Relaxed point defects in BeCo3Al8O16 (P63mc)

Each is one defect in a periodic cell, named by the atoms that it adds and removes. Nearby atoms may have rearranged, and its site needn't be the most stable one. Unless it was free, the lattice is the bulk crystal's, which may come from another functional.

One O vacancy (Al48Be6Co18O95, net moment 18 μB), relaxed in r2SCAN+U:
167
Lattice="-8.5496 -4.9361 0 8.5496 -4.9361 0 0 0 18.3474" pbc="T T T"
O -1.594 -8.95 1.056
O 1.595 -8.95 1.056
O -2.848 -6.778 1.056
O 2.849 -6.778 1.056
O 0 -6.582 1.054
O -4.448 -4.013 1.061
O -1.254 -4.017 1.056
O 1.255 -4.017 1.056
O 4.449 -4.013 1.061
O 0 -1.846 1.061
O -2.85 -1.646 1.051
O 2.85 -1.646 1.051
Be -2.844 -8.224 1.877
Be 2.845 -8.224 1.877
Co -2.85 -4.936 1.906
Co 2.85 -4.936 1.906
Be 0 -3.297 1.877
Co 0 0 1.906
Al 0 -6.582 2.862
Al -2.85 -1.645 2.852
Al 2.85 -1.646 2.852
O 0 -8.267 3.458
O -2.838 -8.22 3.471
O 2.838 -8.22 3.471
O -4.242 -5.741 3.461
O -1.459 -5.739 3.458
O 1.459 -5.739 3.458
O 4.242 -5.741 3.461
O -2.849 -3.328 3.461
O 0 -3.304 3.471
O 2.849 -3.328 3.461
O -1.393 -0.804 3.461
O 1.393 -0.804 3.461
Al -1.414 -9.035 4.491
Al 1.414 -9.035 4.491
Al -2.831 -6.58 4.491
Al 2.832 -6.58 4.491
Al -4.277 -4.112 4.471
Al -1.417 -4.13 4.491
Al 1.418 -4.13 4.491
Al 4.278 -4.112 4.471
Al 0 -1.648 4.471
O -2.855 -4.933 5.42
O 2.856 -4.933 5.42
O 0 -0.007 5.42
O -4.092 -7.506 5.589
O -1.574 -7.49 5.625
O 1.574 -7.49 5.625
O 4.092 -7.506 5.589
O 0 -4.764 5.625
O -5.703 -4.727 5.589
O 5.704 -4.727 5.59
O -1.245 -2.576 5.589
O 1.246 -2.576 5.59
Co -2.85 -1.646 6.209
Co 2.85 -1.645 6.209
Co 0.001 -6.582 6.562
Al -5.697 -3.292 6.816
Al 0 -3.288 6.816
Al 5.698 -3.292 6.816
Co -0.001 -9.856 7.402
Co -2.837 -4.944 7.401
Co 2.836 -4.944 7.402
O -2.87 -6.788 8.069
O 2.869 -6.788 8.069
O -6.936 -4.027 8.069
O -4.437 -4.02 8.074
O -1.257 -3.993 8.069
O 1.256 -3.993 8.07
O 4.436 -4.02 8.073
O 6.936 -4.027 8.07
O 0 -1.832 8.073
O -2.85 -1.645 8.159
O 2.849 -1.645 8.159
Al -1.431 -7.407 9.117
Al 1.43 -7.407 9.117
Al -5.688 -4.954 9.149
Al 5.687 -4.954 9.149
Al -0.001 -4.929 9.117
Al -4.254 -2.47 9.149
Al 4.253 -2.47 9.149
Al -1.434 -2.448 9.149
Al 1.434 -2.448 9.149
O 0 -8.017 10.159
O -6.951 -5.852 10.23
O -4.443 -5.863 10.23
O -1.244 -5.863 10.159
O 1.243 -5.864 10.159
O 4.443 -5.862 10.23
O 6.95 -5.852 10.23
O -5.7 -3.291 10.216
O 0 -3.29 10.216
O 5.699 -3.291 10.216
O -2.844 -3.093 10.23
O 2.844 -3.093 10.23
Be 0 -6.581 10.999
Be -2.85 -1.645 11.043
Be 2.85 -1.645 11.043
Co 0 -9.868 11.057
Co -2.847 -4.938 11.056
Co 2.846 -4.938 11.057
Al -5.699 -3.291 12.011
Al 0 -3.289 12.011
Al 5.698 -3.291 12.011
O -1.39 -9.067 12.614
O 1.389 -9.067 12.614
O 0 -6.581 12.599
O -2.848 -6.542 12.615
O 2.847 -6.542 12.614
O -4.245 -4.131 12.624
O -1.458 -4.135 12.615
O 1.458 -4.135 12.614
O 4.244 -4.131 12.624
O -2.85 -1.645 12.633
O 0 -1.61 12.624
O 2.85 -1.645 12.633
Al 0 -8.226 13.636
Al -4.275 -5.758 13.644
Al -1.424 -5.759 13.636
Al 1.424 -5.759 13.636
Al 4.275 -5.758 13.644
Al -2.851 -3.291 13.644
Al 2.851 -3.291 13.644
Al -1.424 -0.823 13.644
Al 1.424 -0.823 13.644
O 0 -9.87 14.582
O -2.848 -4.937 14.582
O 2.848 -4.937 14.582
O -1.245 -7.3 14.747
O 1.245 -7.3 14.747
O 0 -5.144 14.747
O -4.452 -7.3 14.758
O 4.451 -7.3 14.758
O -5.702 -5.141 14.758
O 5.702 -5.141 14.758
O -1.604 -2.367 14.758
O 1.604 -2.367 14.758
Co -2.848 -8.226 15.39
Co 2.847 -8.225 15.39
Co 0 -3.293 15.39
Al 0 -6.581 15.994
Al -2.85 -1.645 15.999
Al 2.85 -1.645 15.999
Co -2.85 -4.936 16.58
Co 2.85 -4.936 16.58
Co 0 -0.001 16.58
O 0 -8.026 17.243
O -4.448 -5.858 17.247
O -1.251 -5.859 17.243
O 1.251 -5.859 17.243
O 4.448 -5.858 17.247
O -2.85 -3.091 17.247
O 2.851 -3.091 17.247
O -1.597 -0.923 17.247
O 1.598 -0.923 17.247
O -5.7 -3.291 17.334
O 0 -3.292 17.334
O 5.701 -3.291 17.334
Al -1.435 -7.41 18.33
Al 1.436 -7.41 18.33
Al -5.7 -4.922 18.331
Al 0 -4.924 18.33
Al 5.701 -4.922 18.331
Al -4.287 -2.475 18.331
Al -1.413 -2.476 18.331
Al 1.414 -2.476 18.331
Al 4.287 -2.475 18.331
